Relaxed structures from a DFT study of these cases:
- tetrakis(ethylmethylamido)hafnium adsorbed on a full inhibitor layer of ethanol (bound by EtOH → C2H5O* + ½ H2; 6.7 per nm²) on bare W(110)
- the reaction Hf(NEtMe)4 → C12H31HfN4* + H* (by C-H scission; Hf(NEtMe)4 = tetrakis(ethylmethylamido)hafnium) at a full inhibitor layer of ethanol (bound by EtOH → C2H5O* + ½ H2; 6.7 per nm²) on bare W(110)
- the reaction [C2H5O]* + Hf(NEtMe)4 → NEtMe* + [C2H5O]Hf(NEtMe)3 (Hf(NEtMe)4 = tetrakis(ethylmethylamido)hafnium) at a full inhibitor layer of ethanol (bound by EtOH → C2H5O* + ½ H2; 6.7 per nm²) on bare W(110)
- the reaction Hf(NEtMe)4 → Hf(NEtMe)3* + NEtMe* (Hf(NEtMe)4 = tetrakis(ethylmethylamido)hafnium) at a full inhibitor layer of ethanol (bound by EtOH → C2H5O* + ½ H2; 6.7 per nm²) on bare W(110)
- tetrakis(ethylmethylamido)hafnium adsorbed on a full inhibitor layer of ethanol (bound by EtOH → C2H5O* + ½ H2; 6.7 per nm²), less one molecule per cell, on bare W(110)
- the reaction Hf(NEtMe)4 → C12H31HfN4* + H* (by C-H scission; Hf(NEtMe)4 = tetrakis(ethylmethylamido)hafnium) at a full inhibitor layer of ethanol (bound by EtOH → C2H5O* + ½ H2; 6.7 per nm²), less one molecule per cell, on bare W(110)
- the reaction [C2H5O]* + Hf(NEtMe)4 → NEtMe* + [C2H5O]Hf(NEtMe)3 (Hf(NEtMe)4 = tetrakis(ethylmethylamido)hafnium) at a full inhibitor layer of ethanol (bound by EtOH → C2H5O* + ½ H2; 6.7 per nm²), less one molecule per cell, on bare W(110)
- the reaction Hf(NEtMe)4 → Hf(NEtMe)3* + NEtMe* (Hf(NEtMe)4 = tetrakis(ethylmethylamido)hafnium) at a full inhibitor layer of ethanol (bound by EtOH → C2H5O* + ½ H2; 6.7 per nm²), less one molecule per cell, on bare W(110)

They can include metastable forms and reference structures, such as a clean host or a free molecule. Learned potentials proposed many of the starting structures, and made any amorphous part.

A slab (C30H77HfN4O9W84), relaxed in r2SCAN+rVV10 with the first 42 atoms held:
205
Lattice="12.9382 0 0 -5.9863 11.47 0 0 0 32.5" pbc="T T F"
W 3.862 0.273 6
W 11.586 0.819 6
W 6.373 1.365 6
W 1.159 1.912 6
W 8.883 2.458 6
W 3.669 3.004 6
W -1.545 3.55 6
W 6.179 4.096 6
W 0.965 4.643 6
W 8.69 5.189 6
W 3.476 5.735 6
W -1.738 6.281 6
W 5.986 6.827 6
W 0.772 7.374 6
W 8.497 7.92 6
W 3.283 8.466 6
W -1.931 9.012 6
W 5.793 9.558 6
W 0.579 10.104 6
W -4.635 10.651 6
W 3.09 11.197 6
W 0 0 8.235
W 7.724 0.546 8.235
W 2.51 1.092 8.235
W 10.235 1.639 8.235
W 5.021 2.185 8.235
W -0.193 2.731 8.235
W 7.531 3.277 8.235
W 2.317 3.823 8.235
W 10.042 4.37 8.235
W 4.828 4.916 8.235
W -0.386 5.462 8.235
W 7.338 6.008 8.235
W 2.124 6.554 8.235
W -3.09 7.101 8.235
W 4.635 7.647 8.235
W -0.579 8.193 8.235
W 7.145 8.739 8.235
W 1.931 9.285 8.235
W -3.283 9.832 8.235
W 4.441 10.378 8.235
W -0.772 10.924 8.235
W 8.889 2.468 10.446
W 3.861 0.259 10.481
W 11.579 0.81 10.475
W 6.373 1.378 10.458
W 1.164 1.924 10.481
W 3.67 3.008 10.515
W -1.544 3.549 10.474
W 6.186 4.107 10.464
W 0.964 4.642 10.493
W 8.692 5.196 10.473
W 3.487 5.742 10.49
W -1.731 6.297 10.464
W 5.985 6.826 10.481
W 0.767 7.377 10.473
W 8.503 7.909 10.471
W 3.291 8.467 10.47
W -1.926 9.006 10.485
W 5.767 9.527 10.516
W 0.576 10.093 10.457
W -4.639 10.644 10.457
W 3.098 11.191 10.47
W 7.726 0.59 12.507
W 10.034 4.386 12.542
W 0.049 0.051 12.597
W 5.12 2.17 12.639
W -0.281 2.704 12.628
W 2.149 6.544 12.553
W 7.106 8.682 12.593
W 2.413 0.982 12.65
W 10.25 1.675 12.696
W 7.491 3.293 12.681
W 4.732 4.931 12.68
W -0.36 5.477 12.666
W 7.33 6.044 12.659
W -3.096 7.11 12.685
W -0.536 8.159 12.657
W 1.912 9.374 12.659
W -3.23 9.833 12.652
W 4.31 10.394 12.734
W -0.823 10.962 12.675
W 2.431 3.72 12.844
W 4.605 7.665 12.871
O 6.467 10.127 14.071
O 10.259 0.334 14.339
O 2.434 2.202 14.319
O -0.098 4.103 14.293
O 7.325 4.665 14.347
O 0.639 9.014 14.318
O 5.017 0.815 14.358
O -3.344 8.505 14.354
N 3.582 4.653 14.527
H 1.862 5.961 14.471
O 4.696 7.839 14.815
H 8.328 0.132 14.979
H 11.001 3.601 15.049
C 2.707 5.639 15.148
H 6.752 1.572 15.182
H 0.656 1.704 15.192
H 9.182 4.404 15.204
H 0.578 11.274 15.206
H 4.173 2.802 15.344
H -1.552 8.169 15.325
H -4.851 10.488 15.261
C 9.334 0.191 15.404
C 6.042 0.751 15.356
C -0.972 3.982 15.422
H 5.407 4.041 15.377
C 8.228 4.907 15.424
H 2.186 8.187 15.387
C 7.067 10.114 15.383
C 1.65 2.064 15.496
C 4.343 3.858 15.547
H 8.446 5.98 15.47
H -1.522 6.052 15.457
H 3.211 6.524 15.521
H 6.565 7.306 15.507
C 1.109 8.338 15.497
C -2.477 8.741 15.467
H -2.192 9.801 15.477
H 0.626 7.358 15.551
H 5.34 6.081 15.651
H 7.133 9.073 15.697
C 5.503 7.155 15.75
H 2.712 0.257 15.926
H 9.238 2.276 15.851
H 1.527 3.056 15.942
H 3.524 10.692 15.888
H 2.099 5.202 15.956
H 12.227 0.5 16.085
H -0.567 3.219 16.094
C -1.154 5.29 16.15
C 9.431 1.34 16.379
C 6.305 10.927 16.393
C 2.3 1.109 16.469
H 5.297 10.545 16.525
H -0.212 5.628 16.6
H 7.356 3.373 16.671
C 7.659 4.42 16.741
C 5.546 0.794 16.785
H 10.421 1.396 16.835
H -3.423 7.298 16.771
C -3.138 8.352 16.774
C 0.846 9.115 16.766
H 1.412 10.047 16.79
H -0.212 9.351 16.888
H 4.82 0.005 16.986
H 3.11 1.59 17.008
H 5.104 1.752 17.041
C 4.042 4.15 17.012
H 6.79 5.008 17.039
H -1.887 5.162 16.951
H -4.029 8.951 16.966
H 1.572 0.749 17.197
H 8.69 1.229 17.175
C 5.194 7.607 17.166
H 3.045 3.83 17.328
H 4.134 5.207 17.26
H 5.435 8.659 17.313
H 6.402 0.636 17.447
H 4.13 7.473 17.39
H 6.819 10.865 17.356
H 8.418 4.504 17.524
H 4.765 3.617 17.632
H -2.438 8.513 17.599
H 1.165 8.502 17.615
H 5.771 7.021 17.887
H -0.283 2.096 17.999
H 10.569 3.322 18.417
H -1.129 6.617 18.849
H 1.151 2.517 18.909
C 0.054 2.411 18.998
H -0.694 8.292 19.08
H 3.558 1.932 19.261
N -0.508 3.717 19.323
C 10.987 3.736 19.346
H -2.316 4.761 19.45
Hf 0.989 5.046 19.558
C -0.798 7.337 19.615
H 4.653 4.965 19.748
H 0.317 0.404 19.767
H 3.446 6.233 19.775
H 11.625 1.039 19.981
C -0.255 1.304 20.002
H 4.953 2.708 20.014
N 0.506 6.917 20.114
C 4.003 2.212 20.218
H 10.572 3.156 20.18
H -2.837 7.729 20.225
C 3.778 5.326 20.302
N 2.703 4.351 20.352
H 1.284 8.859 20.377
C -1.881 7.463 20.682
H 4.219 1.298 20.775
C 1.164 7.916 20.928
H -0.004 1.619 21.018
C 3.055 3.107 21.012
H 2.132 2.557 21.217
H -2.001 6.52 21.221
H 2.155 7.569 21.224
H 4.105 5.627 21.308
H -1.636 8.238 21.409
H 0.61 8.138 21.848
H 3.502 3.33 21.993

A slab (C18H45O9W84), relaxed in r2SCAN+rVV10 with the first 42 atoms held:
156
Lattice="12.9382 0 0 -5.9863 11.47 0 0 0 25" pbc="T T F"
W 3.862 0.273 6
W 11.586 0.819 6
W 6.373 1.365 6
W 1.159 1.912 6
W 8.883 2.458 6
W 3.669 3.004 6
W -1.545 3.55 6
W 6.179 4.096 6
W 0.965 4.643 6
W 8.69 5.189 6
W 3.476 5.735 6
W -1.738 6.281 6
W 5.986 6.827 6
W 0.772 7.374 6
W 8.497 7.92 6
W 3.283 8.466 6
W -1.931 9.012 6
W 5.793 9.558 6
W 0.579 10.104 6
W -4.635 10.651 6
W 3.09 11.197 6
W 0 0 8.235
W 7.724 0.546 8.235
W 2.51 1.092 8.235
W 10.235 1.639 8.235
W 5.021 2.185 8.235
W -0.193 2.731 8.235
W 7.531 3.277 8.235
W 2.317 3.823 8.235
W 10.042 4.37 8.235
W 4.828 4.916 8.235
W -0.386 5.462 8.235
W 7.338 6.008 8.235
W 2.124 6.554 8.235
W -3.09 7.101 8.235
W 4.635 7.647 8.235
W -0.579 8.193 8.235
W 7.145 8.739 8.235
W 1.931 9.285 8.235
W -3.283 9.832 8.235
W 4.441 10.378 8.235
W -0.772 10.924 8.235
W 8.886 2.461 10.447
W 3.859 0.267 10.496
W 11.578 0.806 10.483
W 6.372 1.375 10.463
W 1.163 1.911 10.482
W 3.664 2.998 10.492
W -1.546 3.546 10.476
W 6.179 4.1 10.468
W 0.962 4.636 10.479
W 8.697 5.195 10.475
W 3.486 5.752 10.48
W -1.73 6.297 10.471
W 5.994 6.833 10.464
W 0.765 7.369 10.478
W 8.503 7.914 10.472
W 3.288 8.473 10.47
W -1.933 9.009 10.484
W 5.768 9.526 10.513
W 0.571 10.085 10.459
W -4.638 10.651 10.473
W 3.097 11.185 10.47
W 7.718 0.565 12.508
W 10.023 4.388 12.547
W 0.057 0.05 12.621
W -0.302 2.706 12.644
W 4.808 4.868 12.59
W 2.122 6.465 12.57
W 7.08 8.665 12.588
W 2.411 1.034 12.69
W 10.241 1.656 12.691
W 5.1 2.183 12.679
W 7.494 3.272 12.679
W 2.413 3.802 12.693
W -0.346 5.47 12.703
W 7.351 6.049 12.658
W -3.111 7.109 12.689
W -0.535 8.152 12.663
W 1.92 9.339 12.657
W -3.231 9.855 12.656
W 4.33 10.369 12.743
W -0.826 10.955 12.666
W 4.57 7.616 12.87
O 6.364 10.1 14.045
O 10.23 0.322 14.331
O 5.018 0.813 14.336
O 2.473 2.429 14.303
O -0.322 4.087 14.303
O 7.188 4.696 14.289
O -3.335 8.516 14.329
O 0.717 8.82 14.314
O 4.449 7.641 14.798
H 8.301 0.041 14.977
H 10.69 3.838 14.99
H 6.816 1.409 15.135
H 0.641 2.019 15.127
H 2.131 7.667 15.289
H -1.537 8.265 15.311
H -4.965 10.022 15.292
C 9.309 0.141 15.397
C 5.99 0.728 15.386
C -1.22 3.934 15.391
H 8.932 4.605 15.386
C 1.098 8.005 15.437
C 6.892 9.888 15.379
H 0.387 11.172 15.393
C 1.623 2.383 15.455
C 7.89 4.928 15.51
H 0.453 7.122 15.457
C -2.518 8.721 15.485
H 4.483 5.767 15.629
H 6.689 8.843 15.633
H -2.354 9.8 15.61
H 7.917 6.008 15.691
H 6.006 6.658 15.696
H 1.509 3.407 15.822
C 4.92 6.766 15.796
H 9.177 2.222 15.862
H -1.003 2.978 15.882
H -1.386 6.015 15.863
H 3.54 10.645 15.869
H 12.375 0.386 16.067
H 2.395 0.491 16.112
C 9.382 1.282 16.381
C -1.123 5.081 16.365
C 6.329 10.824 16.415
C 2.156 1.474 16.529
H 7.201 3.13 16.461
H -3.34 7.057 16.575
C 5.434 1.07 16.744
C 7.22 4.201 16.653
C -3.167 8.125 16.716
C 0.974 8.797 16.722
H 1.68 9.629 16.74
H 5.296 10.591 16.657
H 10.37 1.347 16.84
H 5.044 2.088 16.76
H 6.192 4.541 16.782
H -0.112 5.168 16.769
H -0.035 9.2 16.837
H -4.123 8.603 16.935
H 4.643 0.378 17.035
H 3.045 1.885 16.994
H 8.641 1.149 17.173
H -1.817 4.924 17.195
C 4.56 7.283 17.174
H 1.393 1.35 17.302
H 3.478 7.366 17.288
H 4.997 8.269 17.344
H 6.924 10.727 17.327
H 6.237 0.999 17.483
H 7.767 4.376 17.584
H 1.184 8.153 17.58
H -2.512 8.253 17.582
H 4.936 6.604 17.944

A slab (C30H77HfN4O9W84, net moment 1 μB), relaxed in r2SCAN+rVV10 with the first 42 atoms held:
205
Lattice="12.9382 0 0 -5.9863 11.47 0 0 0 32.5" pbc="T T F"
W 3.862 0.273 6
W 11.586 0.819 6
W 6.373 1.365 6
W 1.159 1.912 6
W 8.883 2.458 6
W 3.669 3.004 6
W -1.545 3.55 6
W 6.179 4.096 6
W 0.965 4.643 6
W 8.69 5.189 6
W 3.476 5.735 6
W -1.738 6.281 6
W 5.986 6.827 6
W 0.772 7.374 6
W 8.497 7.92 6
W 3.283 8.466 6
W -1.931 9.012 6
W 5.793 9.558 6
W 0.579 10.104 6
W -4.635 10.651 6
W 3.09 11.197 6
W 0 0 8.235
W 7.724 0.546 8.235
W 2.51 1.092 8.235
W 10.235 1.639 8.235
W 5.021 2.185 8.235
W -0.193 2.731 8.235
W 7.531 3.277 8.235
W 2.317 3.823 8.235
W 10.042 4.37 8.235
W 4.828 4.916 8.235
W -0.386 5.462 8.235
W 7.338 6.008 8.235
W 2.124 6.554 8.235
W -3.09 7.101 8.235
W 4.635 7.647 8.235
W -0.579 8.193 8.235
W 7.145 8.739 8.235
W 1.931 9.285 8.235
W -3.283 9.832 8.235
W 4.441 10.378 8.235
W -0.772 10.924 8.235
W 8.888 2.468 10.447
W 3.862 0.259 10.481
W 11.579 0.81 10.474
W 6.373 1.378 10.459
W 1.164 1.924 10.481
W 3.67 3.008 10.517
W -1.545 3.548 10.474
W 6.186 4.106 10.464
W 0.964 4.64 10.493
W 8.692 5.196 10.472
W 3.486 5.741 10.49
W -1.73 6.297 10.463
W 5.983 6.825 10.48
W 0.767 7.377 10.473
W 8.502 7.908 10.471
W 3.29 8.466 10.469
W -1.926 9.007 10.483
W 5.767 9.527 10.517
W 0.577 10.093 10.457
W -4.639 10.643 10.458
W 3.098 11.19 10.47
W 7.727 0.592 12.507
W 10.036 4.387 12.541
W 0.049 0.05 12.599
W 2.414 0.98 12.65
W 5.121 2.17 12.642
W -0.279 2.702 12.627
W 2.148 6.542 12.555
W 7.108 8.677 12.594
W 10.25 1.673 12.695
W 7.49 3.292 12.681
W 4.732 4.93 12.682
W -0.361 5.475 12.667
W 7.328 6.043 12.659
W -3.093 7.108 12.682
W -0.535 8.159 12.655
W 1.912 9.372 12.657
W -3.228 9.831 12.652
W 4.312 10.392 12.73
W -0.819 10.961 12.677
W 2.432 3.717 12.848
W 4.605 7.663 12.874
O 6.468 10.125 14.068
O 10.263 0.332 14.338
O 2.439 2.197 14.32
O -0.093 4.098 14.289
O 7.335 4.679 14.344
O 0.632 9.013 14.313
O 5.02 0.811 14.359
O -3.345 8.5 14.351
N 3.585 4.651 14.529
H 1.855 5.944 14.475
O 4.703 7.84 14.813
H 8.327 0.133 14.97
H 11.014 3.59 15.06
H 6.754 1.57 15.185
H 0.658 1.702 15.19
H 9.192 4.411 15.2
C 2.706 5.636 15.15
H 0.581 11.272 15.211
H 4.181 2.802 15.345
H -1.56 8.153 15.331
H -4.853 10.465 15.268
C 9.333 0.187 15.399
C 6.044 0.749 15.36
C -0.959 3.977 15.426
H 5.412 4.042 15.377
C 8.245 4.928 15.415
H 8.473 6 15.442
H 2.173 8.189 15.394
C 7.061 10.1 15.384
C 1.653 2.057 15.496
C 4.349 3.857 15.55
H -1.523 6.042 15.457
H 3.208 6.529 15.51
H 6.557 7.287 15.532
H 0.613 7.355 15.542
C 1.095 8.336 15.497
C -2.48 8.734 15.467
H -2.186 9.792 15.473
H 5.316 6.076 15.661
H 7.115 9.057 15.692
C 5.49 7.149 15.762
H 2.698 0.238 15.922
H 9.237 2.27 15.861
H 1.536 3.048 15.947
H 3.517 10.684 15.878
H 2.114 5.202 15.968
H 12.239 0.491 16.098
H -0.547 3.219 16.099
C -1.14 5.287 16.151
C 9.43 1.329 16.382
C 6.304 10.914 16.397
C 2.299 1.096 16.466
H 5.292 10.542 16.524
H -0.199 5.632 16.591
H 7.391 3.418 16.706
C 7.678 4.471 16.744
C 5.547 0.793 16.788
H 10.419 1.381 16.838
H -3.437 7.304 16.779
C -3.149 8.358 16.773
C 0.817 9.11 16.765
H 1.395 10.034 16.806
H -0.24 9.359 16.866
H 4.819 0.006 16.987
H 3.118 1.57 16.998
H 5.107 1.752 17.043
C 4.047 4.145 17.015
H 6.8 5.056 17.021
H -1.866 5.155 16.958
H -4.04 8.961 16.956
H 1.572 0.748 17.2
H 8.689 1.212 17.178
C 5.167 7.609 17.172
H 3.058 3.812 17.334
H 4.125 5.202 17.265
H 5.42 8.658 17.317
H 4.1 7.488 17.383
H 6.815 10.841 17.361
H 6.401 0.631 17.452
H 8.433 4.592 17.527
H 4.781 3.621 17.632
H -2.454 8.524 17.6
H 1.108 8.487 17.617
H 5.729 7.019 17.903
H -0.299 2.032 18.008
H 10.539 3.281 18.344
H -1.173 6.532 18.826
H 1.112 2.475 18.944
C 0.015 2.359 19.012
H -0.784 8.223 19.028
H 3.548 1.912 19.249
N -0.566 3.66 19.319
C 10.929 3.665 19.299
H -2.387 4.682 19.43
Hf 0.921 4.997 19.625
C -0.869 7.276 19.581
H 0.293 0.362 19.802
H 4.604 4.973 19.762
H 3.38 6.222 19.848
H 11.586 0.969 19.977
C -0.3 1.254 20.017
H 4.937 2.711 19.991
H 10.492 3.052 20.097
N 0.44 6.899 20.099
C 3.999 2.194 20.203
H -2.928 7.615 20.155
C 3.731 5.303 20.339
H 1.189 8.863 20.296
N 2.669 4.314 20.374
C -1.97 7.393 20.631
H 4.24 1.281 20.751
C 1.076 7.936 20.879
H -0.075 1.581 21.035
C 3.043 3.067 21.014
H 2.13 2.498 21.217
H -2.068 6.459 21.189
H 2.069 7.615 21.197
H 4.072 5.574 21.35
H -1.76 8.192 21.343
H 0.511 8.186 21.786
H 3.493 3.281 21.996
